Crystal record: TiTaCd2 (P4/mmm)

TiTaCd2 was derived from TiTaIn2 (P4/mmm; itself a constructed crystal) by replacing In by Cd.

The geometry is from r2SCAN (our DFT code, 500 eV cutoff) under symmetry constraints. Values from the hybrid HISS (our DFT code) and PBEsol (our DFT code) follow a separate relaxation.

Computing times, on virtual CPUs of a shared AMD EPYC server
Method | k-points | One run
r2SCAN (our DFT code) | 13×13×5 | 48 s on 1 CPU
r2SCAN (VASP) | 13×13×5 | not given
PBEsol (our DFT code) | 13×13×5 | 28 s on 1 CPU
SCAN+rVV10 (VASP) | 13×13×5 | not given
r2SCAN+rVV10 (our DFT code) | 13×13×5 | 43 s on 1 CPU
HSE06 (our DFT code) | 11×11×4 | 71 s on 8 CPUs
HISS (our DFT code) | 11×11×4 | 40 s on 8 CPUs
PBEsol+DMFT (w2dynamics) | 18×18×6 | not given
One run is the wall time to compute the 4-atom cell from scratch, at fixed geometry with those k-points, plus any analysis of its bands, orbitals and charges, which differs between methods. DMFT's k-points and times are for primitive cells, which can have fewer atoms, and one run covers its bands and all the iterations of its loop.

r2SCAN tends to overstate a metal's moments. HISS tends to make a metal's bands too wide and its moments too large, so a GGA is often nearer to measurement. HISS is a doubly range-separated hybrid on PBE, with exact exchange only at middle range. The density of states is a broadened average over interpolated bands, and can be 20% or more from the value at the Fermi level itself. Bulk TiTaCd2 was computed with parallel spins. At its relaxed geometry under PBEsol, one antiparallel start ends within 15 meV per magnetic atom, so the true order is left open. That test may not hold for r2SCAN, which finds much larger moments.

data_TiTaCd2
_symmetry_space_group_name_H-M 'P4/mmm'
_symmetry_Int_Tables_number 123
_cell_length_a 2.864
_cell_length_b 2.864
_cell_length_c 9.077
_cell_angle_alpha 90
_cell_angle_beta 90
_cell_angle_gamma 90
loop_
_atom_site_label
_atom_site_fract_x
_atom_site_fract_y
_atom_site_fract_z
Ti1 0 0 0
Cd1 0.5 0.5 0.2471
Ta1 0 0 0.5

At 0 K, PBEsol finds no imaginary vibration at the zone centre. In r2SCAN it is unstable against its elements.

Formation energy (eV/atom): r2SCAN gives 0.112, PBEsol gives 0.132
Spin moment per atom (μB): r2SCAN gives 0.28, HISS gives 0.27, PBEsol gives 0.21
Volume per atom (Å³): r2SCAN gives 18.61, HISS gives 18.79, PBEsol gives 18.03
Bulk modulus (GPa): PBEsol gives 116
Density of states at E_F (states/eV per atom): r2SCAN gives 0.64, HISS gives 0.37, PBEsol gives 0.91

It has no band gap in r2SCAN, and the states at the Fermi level are mainly Ta d and Ti d. It has none in HISS either. Dynamical mean-field theory (PBEsol+DMFT in w2dynamics; U = 3.7 eV and J = 0.57 eV on Ti d) describes the paramagnet at 600 K. Such results depend on U and J. The paramagnet is a metal whose quasiparticles are damped, so its mass enhancement is rough. It has a mass enhancement of 1.5 and no large unscreened d moment.